Relaxed structures from a DFT study of these cases:
- Ag on Mo's site in MoSi2 (I4/mmm)
- Ag on Si's site in MoSi2 (I4/mmm)

They can include metastable forms and reference structures, such as a clean host or a free molecule. Learned potentials proposed many of the starting structures, and made any amorphous part.

A periodic cell (AgMo74Si150), relaxed in r2SCAN:
225
Lattice="-16.0086 0 0 0 16.0086 0 -8.0043 8.0043 -11.7282" pbc="T T T"
Si -19.201 9.611 -10.435
Si -16.009 9.605 -10.442
Si -12.817 9.611 -10.435
Si -22.358 9.659 -10.428
Si -9.659 9.659 -10.428
Si -22.406 12.817 -10.435
Si -19.201 12.816 -10.442
Si -16.009 12.809 -10.44
Si -12.816 12.816 -10.442
Si -9.611 12.817 -10.435
Si -22.412 16.009 -10.442
Si -19.208 16.009 -10.44
Si -16.009 16.009 -10.439
Si -12.809 16.009 -10.44
Si -9.605 16.009 -10.442
Si -22.406 19.201 -10.435
Si -19.201 19.201 -10.442
Si -16.009 19.208 -10.44
Si -12.816 19.201 -10.442
Si -9.611 19.201 -10.435
Si -22.358 22.358 -10.428
Si -19.201 22.406 -10.435
Si -16.009 22.412 -10.442
Si -12.817 22.406 -10.435
Si -9.659 22.358 -10.428
Si -20.809 8.004 -9.117
Si -17.608 8.004 -9.105
Si -14.409 8.004 -9.105
Si -11.209 8.004 -9.117
Si -20.797 11.22 -9.098
Si -17.606 11.208 -9.106
Si -14.411 11.208 -9.106
Si -11.22 11.22 -9.098
Si -8.004 11.209 -9.117
Si -20.81 14.411 -9.106
Si -17.608 14.409 -9.105
Si -14.409 14.409 -9.105
Si -11.208 14.411 -9.106
Si -8.004 14.409 -9.105
Si -20.81 17.606 -9.106
Si -17.608 17.608 -9.105
Si -14.409 17.608 -9.105
Si -11.208 17.606 -9.106
Si -8.004 17.608 -9.105
Si -20.797 20.797 -9.098
Si -17.606 20.81 -9.106
Si -14.411 20.81 -9.106
Si -11.22 20.797 -9.098
Si -8.004 20.809 -9.117
Si -8.004 8.004 -9.024
Mo -19.209 6.402 -7.817
Mo -16.009 6.403 -7.819
Mo -12.808 6.402 -7.817
Mo -9.606 6.403 -7.825
Mo -6.403 6.403 -7.825
Mo -19.209 9.607 -7.817
Mo -16.009 9.605 -7.819
Mo -12.808 9.607 -7.817
Mo -9.606 9.606 -7.825
Mo -6.403 9.606 -7.825
Mo -19.21 12.807 -7.82
Mo -16.009 12.809 -7.816
Mo -12.807 12.807 -7.82
Mo -9.607 12.808 -7.817
Mo -6.402 12.808 -7.817
Mo -19.208 16.009 -7.816
Mo -16.009 16.009 -7.812
Mo -12.809 16.009 -7.816
Mo -9.605 16.009 -7.819
Mo -6.403 16.009 -7.819
Mo -19.21 19.21 -7.82
Mo -16.009 19.208 -7.816
Mo -12.807 19.21 -7.82
Mo -9.607 19.209 -7.817
Mo -6.402 19.209 -7.817
Si -17.61 4.803 -6.531
Si -14.407 4.803 -6.531
Si -11.205 4.803 -6.529
Si -8.004 4.796 -6.529
Si -4.803 4.803 -6.529
Si -17.609 8.004 -6.53
Si -14.408 8.004 -6.53
Si -11.213 8.004 -6.529
Si -8.004 8.004 -6.517
Si -4.796 8.004 -6.529
Si -17.61 11.205 -6.531
Si -14.407 11.205 -6.531
Si -11.205 11.205 -6.529
Si -8.004 11.213 -6.529
Si -4.803 11.205 -6.529
Si -17.611 14.406 -6.531
Si -14.406 14.406 -6.531
Si -11.205 14.407 -6.531
Si -8.004 14.408 -6.53
Si -4.803 14.407 -6.531
Si -17.611 17.611 -6.531
Si -14.406 17.611 -6.531
Si -11.205 17.61 -6.531
Si -8.004 17.609 -6.53
Si -4.803 17.61 -6.531
Si -19.21 6.403 -5.197
Si -16.009 6.404 -5.198
Si -12.807 6.403 -5.197
Si -9.607 6.402 -5.198
Si -6.402 6.402 -5.198
Si -19.21 9.606 -5.197
Si -16.009 9.604 -5.198
Si -12.807 9.606 -5.197
Si -9.607 9.607 -5.198
Si -6.402 9.607 -5.198
Si -19.21 12.808 -5.2
Si -16.009 12.8 -5.199
Si -12.808 12.808 -5.2
Si -9.606 12.807 -5.197
Si -6.403 12.807 -5.197
Si -19.217 16.009 -5.199
Si -16.009 16.009 -5.211
Si -12.8 16.009 -5.199
Si -9.604 16.009 -5.198
Si -6.404 16.009 -5.198
Si -19.21 19.21 -5.2
Si -16.009 19.217 -5.199
Si -12.808 19.21 -5.2
Si -9.606 19.21 -5.197
Si -6.403 19.21 -5.197
Mo -17.611 4.804 -3.911
Mo -14.406 4.804 -3.911
Mo -11.205 4.803 -3.908
Mo -8.004 4.805 -3.912
Mo -4.803 4.803 -3.908
Mo -17.61 8.004 -3.909
Mo -14.408 8.004 -3.909
Mo -11.204 8.004 -3.912
Mo -8.004 8.004 -3.917
Mo -4.805 8.004 -3.912
Mo -17.611 11.205 -3.911
Mo -14.406 11.205 -3.911
Mo -11.205 11.205 -3.908
Mo -8.004 11.204 -3.912
Mo -4.803 11.205 -3.908
Mo -17.61 14.407 -3.903
Mo -14.407 14.407 -3.903
Mo -11.205 14.406 -3.911
Mo -8.004 14.408 -3.909
Mo -4.804 14.406 -3.911
Mo -17.61 17.61 -3.903
Mo -14.407 17.61 -3.903
Mo -11.205 17.611 -3.911
Mo -8.004 17.61 -3.909
Mo -4.804 17.611 -3.911
Si -16.009 16.009 -2.704
Si -16.009 3.204 -2.611
Si -12.793 3.216 -2.63
Si -9.602 3.203 -2.622
Si -6.407 3.203 -2.622
Si -3.216 3.216 -2.63
Si -16.009 6.404 -2.624
Si -12.805 6.407 -2.622
Si -9.604 6.405 -2.623
Si -6.405 6.405 -2.623
Si -3.203 6.407 -2.622
Si -16.009 9.604 -2.624
Si -12.805 9.602 -2.622
Si -9.604 9.604 -2.623
Si -6.405 9.604 -2.623
Si -3.203 9.602 -2.622
Si -16.009 12.804 -2.611
Si -12.793 12.793 -2.63
Si -9.602 12.805 -2.622
Si -6.407 12.805 -2.622
Si -3.216 12.793 -2.63
Si -12.804 16.009 -2.611
Si -9.604 16.009 -2.624
Si -6.404 16.009 -2.624
Si -3.204 16.009 -2.611
Si -11.196 1.607 -1.293
Si -8.004 1.601 -1.287
Si -4.812 1.607 -1.293
Si -14.354 1.655 -1.3
Si -1.655 1.655 -1.3
Si -14.402 4.812 -1.293
Si -11.197 4.811 -1.286
Si -8.004 4.804 -1.288
Si -4.811 4.811 -1.286
Si -1.607 4.812 -1.293
Si -14.407 8.004 -1.287
Si -11.204 8.004 -1.288
Si -8.004 8.004 -1.289
Si -4.804 8.004 -1.288
Si -1.601 8.004 -1.287
Si -14.402 11.196 -1.293
Si -11.197 11.197 -1.286
Si -8.004 11.204 -1.288
Si -4.811 11.197 -1.286
Si -1.607 11.196 -1.293
Si -14.354 14.354 -1.3
Si -11.196 14.402 -1.293
Si -8.004 14.407 -1.287
Si -4.812 14.402 -1.293
Si -1.655 14.354 -1.3
Mo -12.785 0 0
Mo -9.613 0 0
Mo -6.395 0 0
Mo -3.223 0 0
Ag 0 0 0
Mo -12.796 3.213 0
Mo -9.602 3.204 0
Mo -6.407 3.204 0
Mo -3.213 3.213 0
Mo 0 3.223 0
Mo -12.804 6.407 0
Mo -9.603 6.406 0
Mo -6.406 6.406 0
Mo -3.204 6.407 0
Mo 0 6.395 0
Mo -12.804 9.602 0
Mo -9.603 9.603 0
Mo -6.406 9.603 0
Mo -3.204 9.602 0
Mo 0 9.613 0
Mo -12.796 12.796 0
Mo -9.602 12.804 0
Mo -6.407 12.804 0
Mo -3.213 12.796 0
Mo 0 12.785 0

A periodic cell (AgMo75Si149), relaxed in r2SCAN:
225
Lattice="-16.0086 0 0 0 16.0086 0 -8.0043 8.0043 -11.7282" pbc="T T T"
Mo -20.797 8.005 -11.725
Mo -17.609 8.005 -11.727
Mo -14.422 8.005 -11.725
Mo -23.943 8.075 -11.673
Mo -11.276 8.075 -11.673
Mo -11.207 11.22 -11.725
Mo -8.004 11.22 -11.725
Mo -11.207 14.408 -11.727
Mo -8.004 14.408 -11.727
Mo -11.207 17.595 -11.725
Mo -8.004 17.595 -11.725
Mo -23.943 20.741 -11.673
Mo -11.276 20.741 -11.673
Mo -20.797 20.811 -11.725
Mo -17.609 20.81 -11.727
Mo -14.422 20.811 -11.725
Si -9.605 22.412 -10.488
Si -22.409 9.608 -10.427
Si -19.212 9.604 -10.439
Si -16.007 9.604 -10.439
Si -12.81 9.608 -10.427
Si -9.605 9.603 -10.432
Si -22.414 12.806 -10.439
Si -19.21 12.807 -10.441
Si -16.009 12.807 -10.441
Si -12.805 12.806 -10.439
Si -9.605 12.806 -10.438
Si -22.414 16.01 -10.439
Si -19.21 16.009 -10.441
Si -16.009 16.009 -10.441
Si -12.805 16.01 -10.439
Si -9.605 16.01 -10.438
Si -22.409 19.207 -10.427
Si -19.212 19.212 -10.439
Si -16.007 19.212 -10.439
Si -12.81 19.207 -10.427
Si -9.605 19.212 -10.432
Si -22.414 22.412 -10.432
Si -19.212 22.412 -10.438
Si -16.007 22.412 -10.438
Si -12.805 22.412 -10.432
Si -20.812 8.004 -9.105
Si -17.609 8.004 -9.107
Si -14.407 8.004 -9.105
Si -11.206 8.004 -9.11
Si -8.004 8.004 -9.11
Si -20.811 11.206 -9.108
Si -17.609 11.205 -9.11
Si -14.408 11.206 -9.108
Si -11.206 11.206 -9.105
Si -8.004 11.206 -9.105
Si -20.812 14.408 -9.11
Si -17.609 14.408 -9.111
Si -14.407 14.408 -9.11
Si -11.206 14.408 -9.107
Si -8.005 14.408 -9.107
Si -20.811 17.609 -9.108
Si -17.609 17.61 -9.11
Si -14.408 17.609 -9.108
Si -11.206 17.61 -9.105
Si -8.004 17.61 -9.105
Si -20.812 20.811 -9.105
Si -17.609 20.812 -9.107
Si -14.407 20.811 -9.105
Si -11.206 20.811 -9.11
Si -8.004 20.811 -9.11
Mo -19.208 6.403 -7.816
Mo -16.011 6.403 -7.816
Mo -12.813 6.403 -7.806
Mo -9.605 6.403 -7.824
Mo -6.397 6.403 -7.806
Mo -19.209 9.604 -7.819
Mo -16.01 9.604 -7.819
Mo -12.813 9.612 -7.81
Mo -9.605 9.611 -7.806
Mo -6.397 9.612 -7.81
Mo -19.215 12.802 -7.831
Mo -16.004 12.802 -7.831
Mo -12.806 12.808 -7.819
Mo -9.605 12.809 -7.816
Mo -6.404 12.808 -7.819
Mo -19.215 16.013 -7.831
Mo -16.004 16.013 -7.831
Mo -12.806 16.007 -7.819
Mo -9.605 16.007 -7.816
Mo -6.404 16.007 -7.819
Mo -19.209 19.211 -7.819
Mo -16.01 19.211 -7.819
Mo -12.813 19.204 -7.81
Mo -9.605 19.204 -7.806
Mo -6.397 19.204 -7.81
Si -17.609 4.802 -6.528
Si -14.408 4.802 -6.528
Si -11.208 4.801 -6.532
Si -8.003 4.801 -6.532
Si -4.802 4.802 -6.528
Si -17.609 8.005 -6.528
Si -14.408 8.005 -6.528
Si -11.208 8.006 -6.532
Si -8.003 8.006 -6.532
Si -4.802 8.005 -6.528
Si -17.609 11.206 -6.532
Si -14.409 11.207 -6.53
Si -11.206 11.206 -6.528
Si -8.004 11.206 -6.528
Si -4.801 11.207 -6.53
Si -17.609 14.408 -6.547
Si -14.408 14.408 -6.532
Si -11.207 14.408 -6.528
Si -8.004 14.408 -6.528
Si -4.802 14.408 -6.532
Si -17.609 17.609 -6.532
Si -14.409 17.608 -6.53
Si -11.206 17.609 -6.528
Si -8.004 17.609 -6.528
Si -4.801 17.608 -6.53
Si -19.209 6.403 -5.196
Si -16.01 6.403 -5.196
Si -12.809 6.403 -5.197
Si -9.605 6.403 -5.201
Si -6.402 6.403 -5.197
Si -19.21 9.605 -5.197
Si -16.009 9.605 -5.197
Si -12.809 9.607 -5.196
Si -9.605 9.607 -5.197
Si -6.401 9.607 -5.196
Si -19.209 12.808 -5.208
Si -16.01 12.808 -5.208
Si -12.807 12.807 -5.197
Si -9.605 12.808 -5.196
Si -6.403 12.807 -5.197
Si -19.209 16.008 -5.208
Si -16.01 16.008 -5.208
Si -12.807 16.008 -5.197
Si -9.605 16.007 -5.196
Si -6.403 16.008 -5.197
Si -19.21 19.21 -5.197
Si -16.009 19.21 -5.197
Si -12.809 19.208 -5.196
Si -9.605 19.209 -5.197
Si -6.401 19.208 -5.196
Mo -17.609 14.408 -4.04
Mo -17.609 4.806 -3.909
Mo -14.408 4.803 -3.908
Mo -11.205 4.803 -3.909
Mo -8.005 4.803 -3.909
Mo -4.802 4.803 -3.908
Mo -17.609 8.001 -3.909
Mo -14.408 8.004 -3.908
Mo -11.205 8.004 -3.909
Mo -8.005 8.004 -3.909
Mo -4.802 8.004 -3.908
Mo -17.609 11.193 -3.918
Mo -14.405 11.203 -3.914
Mo -11.205 11.207 -3.908
Mo -8.005 11.207 -3.908
Mo -4.805 11.203 -3.914
Mo -14.394 14.408 -3.918
Mo -11.202 14.408 -3.909
Mo -8.008 14.408 -3.909
Mo -4.816 14.408 -3.918
Mo -17.609 17.623 -3.918
Mo -14.405 17.612 -3.914
Mo -11.205 17.609 -3.908
Mo -8.005 17.609 -3.908
Mo -4.805 17.612 -3.914
Si -16.015 3.194 -2.617
Si -12.808 3.201 -2.621
Si -9.605 3.2 -2.621
Si -6.402 3.201 -2.621
Si -3.196 3.194 -2.617
Si -16.01 6.403 -2.618
Si -12.809 6.403 -2.621
Si -9.605 6.403 -2.622
Si -6.402 6.403 -2.621
Si -3.2 6.403 -2.618
Si -16.015 9.612 -2.617
Si -12.808 9.606 -2.621
Si -9.605 9.607 -2.621
Si -6.402 9.606 -2.621
Si -3.196 9.612 -2.617
Si -16.027 12.825 -2.623
Si -12.814 12.813 -2.617
Si -9.605 12.809 -2.618
Si -6.396 12.813 -2.617
Si -3.184 12.825 -2.623
Si -16.027 15.99 -2.623
Si -12.814 16.002 -2.617
Si -9.605 16.007 -2.618
Si -6.396 16.002 -2.617
Si -3.184 15.99 -2.623
Si -14.406 1.603 -1.289
Si -11.208 1.598 -1.289
Si -8.002 1.598 -1.289
Si -4.805 1.603 -1.289
Si -1.601 1.565 -1.277
Si -14.411 4.801 -1.289
Si -11.207 4.802 -1.29
Si -8.004 4.802 -1.29
Si -4.799 4.801 -1.289
Si -1.601 4.798 -1.287
Si -14.411 8.006 -1.289
Si -11.207 8.005 -1.29
Si -8.004 8.005 -1.29
Si -4.799 8.006 -1.289
Si -1.601 8.009 -1.287
Si -14.406 11.204 -1.289
Si -11.208 11.209 -1.289
Si -8.002 11.209 -1.289
Si -4.805 11.204 -1.289
Si -1.601 11.241 -1.277
Si -14.443 14.408 -1.277
Si -11.211 14.408 -1.287
Si -7.999 14.408 -1.287
Si -4.767 14.408 -1.277
Ag -1.601 14.408 -1.342
Mo -12.803 3.205 0
Mo -9.605 3.202 -0.002
Mo -6.407 3.205 0
Mo -12.807 6.403 -0.002
Mo -9.605 6.403 -0.004
Mo -6.403 6.403 -0.002
Mo -12.803 9.602 0
Mo -9.605 9.605 -0.002
Mo -6.407 9.602 0
